Relaxed point defects in Te5Sr6As2Mg2 (R-3m)

Each is one defect in a periodic cell, named by the atoms that it adds and removes. Nearby atoms may have rearranged, and its site needn't be the most stable one. Unless it was free, the lattice is the bulk crystal's, which may come from another functional.

One Te vacancy (As14Mg14Sr42Te34, charge +2), loosely relaxed in r2SCAN+rVV10:
104
Lattice="-9.1901 -7.9588 0 2.2975 -11.9383 0 -4.595 -2.6529 26.8802" pbc="T T T"
Sr -6.89 -14.553 1.885
Sr -2.27 -14.613 1.884
Sr -4.583 -10.605 1.925
Sr -0.016 -10.608 1.925
Sr -6.928 -6.651 1.884
Sr -2.298 -6.648 1.924
Sr -0.002 -2.655 1.92
Te -6.895 -17.162 3.883
Te -4.519 -13.304 3.887
Te -2.299 -9.286 3.945
Te -4.669 -5.35 3.885
Te 0.025 -13.286 3.973
Te -6.92 -9.305 3.968
Te -0.003 -5.276 3.971
Sr -6.741 -12.027 5.739
Sr -9.192 -7.787 5.736
Sr -2.452 -4.072 5.735
Sr -4.598 -15.918 5.904
Sr -2.289 -11.931 5.892
Sr -4.594 -7.973 5.89
Sr -0.012 -7.955 5.89
Te -2.22 -14.601 7.861
Te -6.928 -14.524 7.864
Te 0.041 -10.683 7.867
Te -4.673 -10.61 7.87
Te -6.936 -6.701 7.862
Te -2.261 -6.563 7.866
Sr -6.887 -17.245 9.844
Sr -4.597 -13.271 9.843
Sr -2.296 -9.285 9.832
Sr -4.598 -5.304 9.844
Sr -9.189 -13.406 9.978
Sr -0.12 -13.199 9.977
Sr -6.772 -9.215 9.981
As -9.192 -15.938 11.729
As -4.596 -15.918 11.705
As -6.906 -11.932 11.68
As -2.315 -11.929 11.727
As -9.191 -7.974 11.68
As -4.577 -7.952 11.729
As -2.287 -3.974 11.682
Mg -9.195 -18.558 12.546
Mg -6.873 -14.608 12.538
Mg -2.326 -14.605 12.538
Mg -9.194 -10.612 12.517
Mg -4.587 -10.617 12.545
Mg -6.893 -6.604 12.539
Mg -2.31 -6.64 12.545
Mg -9.187 -15.917 14.429
Mg -4.594 -15.919 14.418
Mg -6.902 -11.938 14.408
Mg -2.296 -11.944 14.428
Mg -9.186 -7.97 14.407
Mg -4.597 -7.96 14.429
Mg -2.29 -3.974 14.408
As -9.186 -18.577 15.176
As -6.893 -14.586 15.171
As -2.295 -14.596 15.172
As -9.192 -10.612 15.162
As -4.603 -10.616 15.176
As -6.899 -6.635 15.171
As -2.298 -6.626 15.176
Sr -6.892 -17.248 17.081
Sr -9.192 -13.256 17.082
Sr -4.601 -13.265 17.081
Sr -11.483 -9.29 17.084
Sr -6.899 -9.289 17.082
Sr -2.3 -9.286 17.084
Sr -4.595 -5.303 17.081
Te -9.189 -15.917 19.005
Te -4.597 -15.915 19.008
Te -11.491 -11.94 19.01
Te -6.893 -11.939 19.01
Te -2.299 -11.941 19.006
Te -9.188 -7.959 19.009
Te -4.598 -7.959 19.005
Sr -9.19 -18.573 20.976
Sr -11.489 -14.591 20.977
Sr -6.897 -14.591 20.979
Sr -2.298 -14.592 20.98
Sr -9.192 -10.612 20.978
Sr -4.597 -10.612 20.976
Sr -6.894 -6.632 20.978
Te -11.487 -17.247 22.935
Te -6.897 -17.246 22.934
Te -9.193 -13.264 22.939
Te -4.6 -13.265 22.936
Te -11.489 -9.285 22.937
Te -6.892 -9.286 22.937
Te -4.596 -5.307 22.937
Sr -11.493 -19.901 24.876
Sr -9.19 -15.916 24.878
Sr -4.605 -15.925 24.872
Sr -11.492 -11.931 24.875
Sr -6.895 -11.939 24.88
Sr -9.188 -7.962 24.877
Sr -4.587 -7.961 24.875
Te -9.192 -18.573 26.86
Te -11.481 -14.566 26.866
Te -6.893 -14.592 26.874
Te -2.326 -14.602 26.867
Te -9.194 -10.616 26.875
Te -4.596 -10.609 26.873
Te -6.874 -6.65 26.866

One Te vacancy (As14Mg14Sr42Te34, charge +1, atomic moments summing to 0.1 μB), relaxed in r2SCAN+rVV10:
104
Lattice="-9.1901 -7.9588 0 2.2975 -11.9383 0 -4.595 -2.6529 26.8802" pbc="T T T"
Te -2.299 -11.938 -0.002
Te -4.595 -7.962 -0.001
Te -0.003 -7.959 -0.002
Sr -6.894 -14.583 1.94
Sr -2.292 -14.596 1.94
Sr -6.901 -6.641 1.941
Sr -0.002 -2.653 1.95
Sr -4.593 -10.61 1.953
Sr -0.006 -10.612 1.952
Sr -2.299 -6.636 1.952
Te -6.892 -17.231 3.929
Te -4.585 -13.276 3.93
Te -2.299 -9.287 3.938
Te -4.612 -5.31 3.929
Te 0.002 -5.3 3.95
Te 0.003 -13.274 3.951
Te -6.901 -9.293 3.954
Sr -2.33 -4.001 5.85
Sr -4.599 -15.921 5.907
Sr -6.862 -11.956 5.855
Sr -2.3 -11.936 5.899
Sr -4.59 -7.958 5.898
Sr -0.005 -7.964 5.896
Sr -9.194 -7.923 5.851
Te -6.913 -14.554 7.86
Te -2.257 -14.605 7.86
Te 0.016 -10.65 7.863
Te -4.635 -10.607 7.866
Te -6.919 -6.669 7.865
Te -2.273 -6.595 7.863
Sr -6.892 -17.239 9.835
Sr -4.591 -13.269 9.833
Sr -2.296 -9.285 9.829
Sr -4.599 -5.312 9.836
Sr -9.188 -13.296 9.88
Sr -0.024 -13.255 9.877
Sr -6.867 -9.272 9.882
As -9.192 -15.913 11.706
As -4.595 -15.918 11.704
As -6.898 -11.936 11.695
As -2.292 -11.94 11.703
As -9.192 -7.966 11.692
As -4.599 -7.965 11.705
As -2.293 -3.979 11.693
Mg -9.193 -18.56 12.512
Mg -6.885 -14.596 12.512
Mg -2.31 -14.598 12.51
Mg -9.194 -10.613 12.508
Mg -4.589 -10.618 12.512
Mg -6.896 -6.622 12.511
Mg -2.31 -6.638 12.511
Mg -9.188 -15.916 14.396
Mg -4.594 -15.92 14.395
Mg -6.895 -11.938 14.393
Mg -2.292 -11.943 14.395
Mg -9.188 -7.965 14.392
Mg -4.597 -7.963 14.396
Mg -2.293 -3.979 14.392
As -9.189 -18.572 15.166
As -6.894 -14.589 15.166
As -2.297 -14.594 15.166
As -9.191 -10.613 15.165
As -4.597 -10.615 15.166
As -6.896 -6.635 15.166
As -2.299 -6.631 15.166
Sr -6.893 -17.246 17.06
Sr -9.191 -13.261 17.063
Sr -4.598 -13.264 17.061
Sr -11.487 -9.289 17.063
Sr -6.897 -9.288 17.063
Sr -2.3 -9.287 17.061
Sr -4.596 -5.305 17.061
Te -9.19 -15.918 19.01
Te -4.597 -15.916 19.013
Te -11.491 -11.94 19.015
Te -6.892 -11.939 19.015
Te -2.298 -11.941 19.013
Te -9.19 -7.957 19.013
Te -4.596 -7.96 19.011
Sr -9.19 -18.572 20.974
Sr -11.49 -14.591 20.974
Sr -6.896 -14.59 20.974
Sr -2.299 -14.592 20.976
Sr -9.191 -10.613 20.972
Sr -4.597 -10.612 20.973
Sr -6.893 -6.632 20.974
Te -11.49 -17.245 22.939
Te -6.894 -17.245 22.938
Te -9.192 -13.264 22.94
Te -4.6 -13.264 22.94
Te -11.487 -9.288 22.94
Te -6.895 -9.286 22.94
Te -4.596 -5.305 22.942
Sr -11.489 -19.899 24.892
Sr -9.191 -15.919 24.892
Sr -4.6 -15.919 24.891
Sr -11.488 -11.937 24.893
Sr -6.895 -11.939 24.893
Sr -9.191 -7.96 24.894
Sr -4.595 -7.959 24.892
Te -9.192 -18.572 26.877
Te -11.487 -14.585 26.876
Te -2.307 -14.597 26.875
Te -6.89 -6.635 26.875

One As vacancy (As13Mg14Sr42Te35, charge +3), relaxed in r2SCAN+rVV10:
104
Lattice="-9.1901 -7.9588 0 2.2975 -11.9383 0 -4.595 -2.6529 26.8802" pbc="T T T"
Sr -6.891 -14.592 1.919
Sr -2.296 -14.59 1.918
Sr -4.595 -10.611 1.92
Sr -0.002 -10.617 1.913
Sr -6.894 -6.626 1.914
Sr -2.296 -6.632 1.923
Sr 0.009 -2.653 1.911
Te -6.91 -17.257 3.91
Te -4.593 -13.264 3.917
Te 0.02 -13.276 3.91
Te -6.894 -9.264 3.908
Te -2.298 -9.29 3.919
Te -4.597 -5.3 3.918
Te 0.007 -5.304 3.918
Sr -4.627 -15.947 5.789
Sr -6.899 -11.897 5.791
Sr -2.261 -11.947 5.793
Sr -9.189 -7.957 5.835
Sr -0.005 -7.971 5.817
Sr -4.598 -7.949 5.817
Sr -2.284 -3.98 5.816
Te -2.359 -14.626 7.788
Te -6.891 -14.521 7.797
Te -4.539 -10.643 7.795
Te -2.292 -6.63 7.815
Te -9.191 -10.556 7.935
Te 0.051 -10.64 7.936
Te -6.936 -6.665 7.932
Sr -6.887 -17.047 9.695
Sr -0.179 -13.362 9.692
Sr -9.213 -13.269 9.708
Sr -6.717 -9.391 9.689
Sr -2.289 -9.262 9.706
Sr -4.576 -5.326 9.704
Sr -4.592 -13.26 9.756
As -9.18 -15.872 11.707
As -4.588 -15.888 11.707
As -6.872 -11.959 11.707
As -2.33 -11.955 11.711
As -4.552 -7.982 11.703
As -2.339 -3.995 11.703
Mg -6.886 -14.578 12.533
Mg -2.317 -14.594 12.532
Mg -4.588 -10.624 12.53
Mg -2.293 -6.629 12.5
Mg -9.2 -11.208 12.622
Mg -0.516 -10.307 12.622
Mg -6.366 -6.34 12.624
Mg -9.149 -15.828 14.443
Mg -4.644 -15.846 14.448
Mg -2.333 -12.025 14.448
Mg -6.799 -11.933 14.447
Mg -4.523 -8.038 14.44
Mg -2.394 -3.997 14.44
Mg -9.187 -7.962 14.719
As -9.168 -18.578 15.116
As -9.196 -10.595 15.117
As -6.906 -6.651 15.117
As -6.891 -14.551 15.19
As -2.332 -14.615 15.191
As -4.557 -10.632 15.188
As -2.295 -6.634 15.164
Sr -9.201 -13.254 17.127
Sr -2.28 -9.284 17.129
Sr -4.599 -5.322 17.128
Sr -6.892 -17.171 17.155
Sr -4.593 -13.265 17.162
Sr -11.549 -9.326 17.154
Sr -6.825 -9.323 17.154
Te -9.189 -7.959 18.928
Te -9.193 -15.908 19.018
Te -4.585 -15.922 19.027
Te -11.495 -11.949 19.02
Te -6.901 -11.948 19.022
Te -2.296 -11.93 19.026
Te -4.581 -7.963 19.019
Sr -9.179 -18.572 21.013
Sr -11.486 -14.592 21.035
Sr -6.892 -14.592 21.035
Sr -2.296 -14.59 21.038
Sr -9.192 -10.603 21.012
Sr -4.597 -10.614 21.033
Sr -6.896 -6.642 21.014
Te -6.891 -17.252 22.932
Te -11.482 -17.249 22.936
Te -9.19 -13.258 22.937
Te -4.595 -13.263 22.942
Te -11.48 -9.281 22.932
Te -6.898 -9.285 22.934
Te -4.6 -5.31 22.936
Sr -11.483 -19.899 24.912
Sr -9.187 -15.918 24.909
Sr -4.594 -15.918 24.912
Sr -11.489 -11.937 24.91
Sr -6.893 -11.938 24.91
Sr -9.189 -7.958 24.915
Sr -4.595 -7.959 24.91
Te -9.189 -18.568 26.866
Te -11.484 -14.594 26.863
Te -6.892 -14.589 26.864
Te -9.186 -10.612 26.866
Te -4.596 -10.613 26.864
Te -6.89 -6.633 26.867
Te -4.592 -2.65 26.863

One As vacancy (As13Mg14Sr42Te35, charge +2, atomic moments summing to 0.2 μB), relaxed in r2SCAN+rVV10:
104
Lattice="-9.1901 -7.9588 0 2.2975 -11.9383 0 -4.595 -2.6529 26.8802" pbc="T T T"
Sr -6.892 -14.593 1.945
Sr -2.297 -14.591 1.946
Sr -4.593 -10.612 1.947
Sr -0.003 -10.616 1.94
Sr -6.892 -6.63 1.94
Sr -2.297 -6.632 1.944
Sr 0.004 -2.654 1.941
Te -6.903 -17.254 3.923
Te -4.595 -13.265 3.929
Te 0.015 -13.273 3.925
Te -6.892 -9.27 3.926
Te -2.296 -9.285 3.931
Te -4.596 -5.305 3.931
Te 0.002 -5.306 3.931
Sr -4.614 -15.934 5.836
Sr -6.896 -11.915 5.838
Sr -2.275 -11.947 5.838
Sr -0.001 -7.968 5.85
Sr -9.191 -7.959 5.86
Sr -4.598 -7.953 5.85
Sr -2.29 -3.978 5.851
Te -6.896 -14.556 7.824
Te -2.331 -14.613 7.83
Te -4.562 -10.627 7.832
Te -2.295 -6.631 7.837
Te -9.192 -10.573 7.917
Te 0.034 -10.63 7.918
Te -6.921 -6.654 7.911
Sr -0.119 -13.33 9.75
Sr -6.887 -17.112 9.751
Sr -9.199 -13.271 9.753
Sr -4.598 -13.265 9.781
Sr -6.782 -9.351 9.752
Sr -2.297 -9.271 9.754
Sr -4.581 -5.314 9.755
As -9.181 -15.891 11.706
As -4.594 -15.899 11.71
As -6.881 -11.953 11.709
As -2.321 -11.956 11.709
As -4.569 -7.963 11.705
As -2.312 -3.987 11.703
Mg -6.892 -14.588 12.524
Mg -2.305 -14.598 12.522
Mg -4.592 -10.613 12.52
Mg -2.29 -6.63 12.504
Mg -9.509 -18.387 12.564
Mg -9.191 -10.972 12.563
Mg -6.576 -6.455 12.565
Mg -9.165 -15.865 14.419
Mg -4.621 -15.873 14.424
Mg -2.322 -11.992 14.422
Mg -6.834 -11.939 14.422
Mg -9.184 -7.961 14.449
Mg -4.549 -8.002 14.417
Mg -2.349 -3.991 14.417
As -9.164 -18.582 15.123
As -9.192 -10.587 15.125
As -6.912 -6.649 15.126
As -6.891 -14.57 15.181
As -2.314 -14.606 15.18
As -4.574 -10.621 15.177
As -2.295 -6.632 15.165
Sr -6.888 -17.222 17.11
Sr -9.192 -13.261 17.101
Sr -4.593 -13.264 17.123
Sr -11.506 -9.298 17.109
Sr -6.871 -9.298 17.108
Sr -2.291 -9.285 17.101
Sr -4.594 -5.311 17.1
Te -9.188 -15.917 19.007
Te -4.588 -15.922 19.014
Te -11.489 -11.942 19.01
Te -6.896 -11.939 19.014
Te -2.291 -11.933 19.015
Te -9.187 -7.959 18.984
Te -4.592 -7.959 19.008
Sr -9.183 -18.572 21.002
Sr -11.486 -14.593 21.007
Sr -6.892 -14.593 21.005
Sr -2.295 -14.591 21.008
Sr -9.191 -10.609 21.002
Sr -4.594 -10.611 21.005
Sr -6.893 -6.635 21.002
Te -11.485 -17.247 22.939
Te -6.892 -17.248 22.938
Te -9.189 -13.265 22.939
Te -4.597 -13.265 22.938
Te -11.485 -9.284 22.938
Te -6.893 -9.285 22.938
Te -4.595 -5.306 22.941
Sr -11.486 -19.898 24.907
Sr -9.189 -15.919 24.906
Sr -4.595 -15.918 24.907
Sr -11.485 -11.938 24.907
Sr -6.893 -11.938 24.907
Sr -9.189 -7.96 24.91
Sr -4.595 -7.959 24.907
Te -9.189 -18.57 26.875
Te -11.485 -14.592 26.874
Te -6.896 -14.591 26.872
Te -9.187 -10.615 26.876
Te -4.595 -10.613 26.873
Te -6.893 -6.631 26.875
Te -4.594 -2.654 26.873

One Sr vacancy (As14Mg14Sr41Te35, charge -2), relaxed in r2SCAN+rVV10:
104
Lattice="-9.1901 -7.9588 0 2.2975 -11.9383 0 -4.595 -2.6529 26.8802" pbc="T T T"
Sr -6.894 -14.592 2.002
Sr -2.302 -14.595 2
Sr -4.593 -10.616 2.003
Sr 0.001 -10.613 2.005
Sr -6.891 -6.635 2.002
Sr -2.297 -6.63 2.001
Sr 0.004 -2.652 2.001
Te -6.888 -17.239 3.933
Te -4.596 -13.272 3.927
Te 0.002 -13.281 3.926
Te -6.884 -9.289 3.929
Te -2.305 -9.283 3.93
Te -4.593 -5.305 3.918
Te -0.004 -5.3 3.927
Sr -6.891 -11.941 5.925
Sr -2.292 -11.949 5.944
Sr -9.185 -7.955 5.942
Sr -0.008 -7.957 5.946
Sr -4.559 -15.936 5.987
Sr -4.595 -7.922 5.987
Sr -2.328 -4.004 5.988
Te -2.292 -14.579 7.85
Te -6.906 -6.643 7.844
Te -2.284 -6.642 7.849
Te -6.895 -14.577 7.865
Te -9.172 -10.616 7.863
Te -4.603 -10.625 7.866
Te 0.001 -10.614 7.882
Sr -6.832 -17.243 9.824
Sr -9.248 -13.265 9.832
Sr -4.563 -13.32 9.834
Sr -0.023 -13.317 9.823
Sr -6.861 -9.236 9.834
Sr -2.325 -9.24 9.827
As -9.217 -15.912 11.703
As -4.661 -15.878 11.741
As -2.289 -11.969 11.704
As -6.891 -11.942 11.72
As -4.596 -8.038 11.741
As -9.167 -7.941 11.705
As -2.225 -3.938 11.742
Mg -2.294 -14.712 12.402
Mg -6.79 -6.569 12.402
Mg -2.409 -6.573 12.396
Mg -9.191 -18.572 12.458
Mg -6.91 -14.591 12.491
Mg -9.18 -10.598 12.492
Mg -4.592 -10.626 12.492
Mg -9.229 -15.903 14.342
Mg -2.289 -11.986 14.344
Mg -9.151 -7.933 14.344
Mg -4.626 -15.897 14.35
Mg -6.89 -11.942 14.373
Mg -4.592 -8 14.35
Mg -2.256 -3.963 14.351
As -9.19 -18.572 15.161
As -6.927 -14.585 15.204
As -2.294 -14.605 15.16
As -9.163 -10.587 15.205
As -4.585 -10.648 15.204
As -6.881 -6.624 15.159
As -2.31 -6.629 15.158
Sr -6.895 -17.244 17.005
Sr -9.203 -13.261 17.018
Sr -4.594 -13.279 17.021
Sr -11.484 -9.284 17.006
Sr -6.881 -9.277 17.02
Sr -2.298 -9.289 17.006
Sr -4.596 -5.307 16.99
Te -9.191 -15.92 19.017
Te -4.597 -15.925 19.024
Te -11.495 -11.934 19.021
Te -6.891 -11.939 19.025
Te -2.295 -11.941 19.022
Te -9.189 -7.956 19.019
Te -4.587 -7.956 19.02
Sr -9.189 -18.57 20.96
Sr -11.487 -14.59 20.96
Sr -6.895 -14.593 20.96
Sr -2.299 -14.594 20.962
Sr -9.191 -10.613 20.959
Sr -4.594 -10.609 20.958
Sr -6.889 -6.635 20.96
Te -11.488 -17.246 22.944
Te -6.891 -17.247 22.943
Te -9.192 -13.266 22.943
Te -4.596 -13.263 22.94
Te -11.486 -9.285 22.941
Te -6.894 -9.286 22.942
Te -4.595 -5.308 22.945
Sr -11.487 -19.9 24.913
Sr -9.189 -15.919 24.913
Sr -4.595 -15.916 24.913
Sr -11.487 -11.937 24.912
Sr -6.894 -11.94 24.912
Sr -9.19 -7.961 24.915
Sr -4.597 -7.96 24.912
Te -9.193 -18.572 26.872
Te -11.487 -14.594 26.871
Te -6.894 -14.593 26.873
Te -9.187 -10.615 26.874
Te -4.595 -10.611 26.871
Te -6.893 -6.629 26.873
Te -4.593 -2.655 26.873

One Sr vacancy (As14Mg14Sr41Te35, charge -1, atomic moments summing to 0.5 μB), relaxed in r2SCAN+rVV10:
104
Lattice="-9.1901 -7.9588 0 2.2975 -11.9383 0 -4.595 -2.6529 26.8802" pbc="T T T"
Sr -6.895 -14.59 1.981
Sr -2.301 -14.593 1.98
Sr -4.595 -10.615 1.982
Sr -0.003 -10.614 1.988
Sr -6.891 -6.635 1.982
Sr -2.3 -6.631 1.98
Sr 0.003 -2.652 1.982
Te -6.89 -17.239 3.932
Te -4.598 -13.272 3.931
Te 0.003 -13.28 3.93
Te -6.883 -9.286 3.934
Te -2.308 -9.284 3.933
Te -4.595 -5.306 3.924
Te -0.007 -5.301 3.93
Sr -2.296 -11.951 5.919
Sr -6.893 -11.939 5.908
Sr -9.185 -7.95 5.921
Sr -0.017 -7.953 5.93
Sr -4.57 -15.931 5.961
Sr -4.594 -7.924 5.966
Sr -2.326 -3.999 5.964
Te -6.9 -14.58 7.866
Te -2.296 -14.592 7.863
Te -9.172 -10.61 7.862
Te -4.599 -10.627 7.866
Te -0.004 -10.62 7.885
Te -6.894 -6.634 7.86
Te -2.3 -6.631 7.867
Sr -6.842 -17.24 9.809
Sr -9.244 -13.264 9.815
Sr -4.573 -13.315 9.816
Sr -0.017 -13.317 9.81
Sr -6.862 -9.244 9.817
Sr -2.325 -9.244 9.809
As -9.218 -15.913 11.702
As -4.663 -15.88 11.737
As -2.291 -11.971 11.702
As -6.889 -11.939 11.717
As -4.596 -8.042 11.739
As -9.169 -7.944 11.701
As -2.225 -3.94 11.742
Mg -2.287 -14.727 12.411
Mg -6.784 -6.581 12.41
Mg -2.392 -6.586 12.414
Mg -9.183 -18.579 12.471
Mg -6.907 -14.599 12.504
Mg -9.168 -10.606 12.504
Mg -4.58 -10.641 12.501
Mg -9.23 -15.901 14.353
Mg -4.629 -15.892 14.359
Mg -2.287 -11.98 14.353
Mg -6.89 -11.938 14.383
Mg -4.593 -7.991 14.361
Mg -9.153 -7.93 14.351
Mg -2.259 -3.959 14.362
As -6.88 -6.62 15.15
As -9.188 -18.571 15.157
As -6.926 -14.581 15.199
As -2.295 -14.603 15.15
As -9.162 -10.585 15.199
As -4.584 -10.642 15.195
As -2.309 -6.626 15.153
Sr -6.895 -17.243 17.027
Sr -9.2 -13.26 17.039
Sr -4.591 -13.276 17.043
Sr -11.483 -9.284 17.028
Sr -6.883 -9.277 17.042
Sr -2.294 -9.29 17.028
Sr -4.594 -5.305 17.012
Te -9.192 -15.918 19.011
Te -4.596 -15.924 19.015
Te -11.494 -11.935 19.014
Te -6.891 -11.938 19.017
Te -2.293 -11.939 19.015
Te -9.189 -7.955 19.011
Te -4.585 -7.955 19.011
Sr -9.188 -18.571 20.97
Sr -11.487 -14.59 20.969
Sr -6.893 -14.593 20.969
Sr -2.299 -14.593 20.97
Sr -9.191 -10.612 20.967
Sr -4.593 -10.611 20.968
Sr -6.89 -6.635 20.969
Te -11.486 -17.245 22.942
Te -6.892 -17.246 22.943
Te -9.191 -13.266 22.941
Te -4.596 -13.264 22.942
Te -11.487 -9.288 22.941
Te -6.893 -9.287 22.941
Te -4.593 -5.307 22.945
Sr -11.487 -19.898 24.918
Sr -9.19 -15.919 24.919
Sr -4.595 -15.918 24.918
Sr -11.486 -11.938 24.919
Sr -6.895 -11.939 24.918
Sr -9.189 -7.961 24.919
Sr -4.596 -7.961 24.918
Te -9.192 -18.572 26.877
Te -11.489 -14.592 26.874
Te -6.894 -14.592 26.876
Te -9.189 -10.615 26.877
Te -4.597 -10.614 26.877
Te -6.893 -6.631 26.877
Te -4.596 -2.654 26.877

One Mg vacancy (As14Mg13Sr42Te35, charge -2), relaxed in r2SCAN+rVV10:
104
Lattice="-9.1901 -7.9588 0 2.2975 -11.9383 0 -4.595 -2.6529 26.8802" pbc="T T T"
Sr -6.893 -14.594 1.966
Sr -2.297 -14.591 1.965
Sr -4.589 -10.61 1.967
Sr 0 -10.613 1.97
Sr -6.892 -6.633 1.97
Sr -2.295 -6.632 1.967
Sr -0.001 -2.65 1.97
Te -6.895 -17.242 3.93
Te -4.594 -13.264 3.921
Te -0.001 -13.272 3.929
Te -6.886 -9.287 3.928
Te -2.295 -9.284 3.93
Te -4.592 -5.306 3.926
Te 0 -5.305 3.925
Sr -4.595 -15.915 5.929
Sr -6.887 -11.94 5.93
Sr -2.298 -11.943 5.928
Sr -9.19 -7.959 5.929
Sr -4.582 -7.96 5.936
Sr -0.002 -7.947 5.937
Sr -2.303 -3.988 5.937
Te -9.188 -10.625 7.834
Te -0.014 -10.603 7.835
Te -6.877 -6.629 7.837
Te -6.892 -14.584 7.871
Te -2.301 -14.596 7.872
Te -4.586 -10.614 7.869
Te -2.296 -6.632 7.885
Sr -6.888 -17.271 9.865
Sr -4.592 -13.264 9.885
Sr 0.028 -13.251 9.866
Sr -9.186 -13.233 9.905
Sr -6.914 -9.273 9.866
Sr -2.268 -9.301 9.907
Sr -4.619 -5.321 9.906
As -9.187 -7.958 11.566
As -9.173 -15.922 11.715
As -4.599 -15.925 11.714
As -6.894 -11.929 11.713
As -2.285 -11.939 11.714
As -4.604 -7.968 11.715
As -2.299 -3.966 11.714
Mg -6.881 -14.61 12.515
Mg -2.287 -14.572 12.516
Mg -4.618 -10.611 12.516
Mg -2.298 -6.632 12.509
Mg -9.026 -18.662 12.641
Mg -9.188 -10.419 12.642
Mg -7.057 -6.727 12.642
Mg -9.236 -15.938 14.395
Mg -4.51 -15.936 14.394
Mg -6.945 -11.997 14.393
Mg -2.319 -11.864 14.395
Mg -4.584 -7.905 14.394
Mg -2.249 -4.012 14.392
As -9.351 -18.477 15.226
As -6.865 -14.643 15.169
As -2.263 -14.543 15.171
As -9.19 -10.797 15.224
As -4.654 -10.611 15.171
As -2.293 -6.632 15.176
As -6.723 -6.536 15.226
Sr -6.888 -17.359 16.87
Sr -11.389 -9.222 16.874
Sr -6.994 -9.23 16.874
Sr -9.177 -13.315 17.031
Sr -4.595 -13.265 17.003
Sr -2.345 -9.272 17.029
Sr -4.554 -5.268 17.032
Te -9.174 -15.955 19.011
Te -4.618 -15.922 18.996
Te -2.285 -11.956 18.995
Te -11.461 -11.904 19.011
Te -6.884 -11.917 18.992
Te -9.187 -7.957 19.018
Te -4.63 -7.955 19.008
Sr -9.192 -18.581 20.927
Sr -11.487 -14.591 20.909
Sr -6.897 -14.586 20.915
Sr -2.301 -14.596 20.917
Sr -9.176 -10.607 20.929
Sr -4.59 -10.61 20.915
Sr -6.9 -6.624 20.929
Te -11.485 -17.243 22.936
Te -6.897 -17.24 22.939
Te -9.191 -13.266 22.934
Te -4.596 -13.262 22.931
Te -11.486 -9.287 22.937
Te -6.892 -9.283 22.94
Te -4.595 -5.306 22.936
Sr -11.487 -19.899 24.887
Sr -9.191 -15.916 24.892
Sr -4.595 -15.915 24.887
Sr -11.487 -11.939 24.89
Sr -6.892 -11.939 24.885
Sr -9.189 -7.958 24.889
Sr -4.594 -7.957 24.889
Te -9.19 -18.573 26.87
Te -11.487 -14.59 26.876
Te -6.89 -14.589 26.868
Te -9.186 -10.612 26.871
Te -4.595 -10.612 26.867
Te -6.893 -6.629 26.869
Te -4.594 -2.653 26.872

One interstitial Te atom (As14Mg14Sr42Te36, charge -2), relaxed in r2SCAN+rVV10:
106
Lattice="-9.1901 -7.9588 0 2.2975 -11.9383 0 -4.595 -2.6529 26.8802" pbc="T T T"
Sr -6.884 -14.594 1.965
Sr -2.296 -14.591 1.966
Sr -4.592 -10.614 1.975
Sr 0 -10.609 1.965
Sr -6.895 -6.643 1.966
Sr -2.299 -6.637 1.965
Sr 0.004 -2.655 1.967
Te -6.891 -17.249 3.922
Te -4.587 -13.269 3.919
Te 0.005 -13.26 3.905
Te -6.896 -9.295 3.921
Te -2.297 -9.282 3.922
Te -4.606 -5.309 3.904
Te 0.008 -5.319 3.9
Sr -4.598 -15.926 5.931
Sr -6.89 -11.967 5.921
Sr -2.279 -11.926 5.919
Sr -9.191 -7.96 5.932
Sr -4.616 -7.953 5.918
Sr 0.008 -7.96 5.931
Sr -2.294 -3.984 5.881
Te -2.274 -14.589 7.79
Te -9.192 -10.639 7.797
Te -4.598 -10.615 7.819
Te -2.314 -6.619 7.787
Te -6.885 -14.62 7.877
Te 0.015 -10.598 7.872
Te -6.913 -6.632 7.874
Sr -9.213 -13.273 9.832
Sr -4.548 -13.263 9.835
Sr 0.013 -13.291 9.826
Sr -6.91 -9.328 9.843
Sr -2.328 -9.252 9.833
Sr -4.581 -5.288 9.828
Sr -6.889 -17.248 10.031
As -9.42 -15.795 11.598
As -4.357 -15.793 11.603
As -9.204 -8.219 11.599
As -6.857 -11.954 11.699
As -2.301 -11.906 11.697
As -4.627 -7.98 11.697
As -2.294 -3.982 11.69
Mg -9.274 -18.565 12.546
Mg -2.214 -14.54 12.454
Mg -9.188 -10.703 12.455
Mg -4.593 -10.614 12.493
Mg -2.387 -6.598 12.454
Mg -6.835 -14.521 12.556
Mg -6.85 -6.694 12.553
Te -6.886 -17.237 13.422
Mg -9.23 -15.858 14.304
Mg -4.505 -15.917 14.312
Mg -9.229 -8.021 14.306
Mg -2.372 -11.989 14.404
Mg -6.893 -11.847 14.405
Mg -4.508 -8 14.405
Mg -2.295 -3.981 14.364
As -2.288 -14.623 15.163
As -9.222 -10.598 15.16
As -4.592 -10.613 15.169
As -2.269 -6.614 15.161
As -9.416 -18.689 15.253
As -6.876 -14.33 15.263
As -6.667 -6.763 15.262
Sr -6.89 -17.237 16.824
Sr -9.172 -13.228 17.017
Sr -4.604 -13.241 17.034
Sr -11.526 -9.288 17.021
Sr -6.868 -9.282 17.031
Sr -2.304 -9.303 17.032
Sr -4.565 -5.339 17.026
Te -9.162 -15.925 18.988
Te -4.608 -15.931 18.987
Te -11.481 -11.935 19.038
Te -9.195 -7.931 18.983
Te -6.887 -11.917 19.067
Te -2.313 -11.945 19.064
Te -4.579 -7.973 19.069
Sr -9.182 -18.564 20.925
Sr -11.463 -14.6 20.934
Sr -6.889 -14.598 20.924
Sr -2.312 -14.606 20.936
Sr -9.19 -10.587 20.934
Sr -6.898 -6.63 20.925
Sr -4.592 -10.611 20.973
Te -6.892 -17.245 22.94
Te -9.181 -13.26 22.938
Te -4.598 -13.278 22.949
Te -11.49 -9.285 22.936
Te -4.591 -5.312 22.94
Te -11.471 -17.24 22.952
Te -6.9 -9.276 22.953
Sr -11.485 -19.901 24.891
Sr -9.182 -15.915 24.895
Sr -4.594 -15.923 24.893
Sr -11.485 -11.938 24.888
Sr -6.891 -11.939 24.893
Sr -9.195 -7.96 24.895
Sr -4.59 -7.96 24.893
Te -9.191 -18.574 26.869
Te -11.482 -14.589 26.868
Te -6.891 -14.59 26.869
Te -9.189 -10.618 26.867
Te -4.592 -10.613 26.866
Te -6.89 -6.634 26.869
Te -4.595 -2.656 26.867
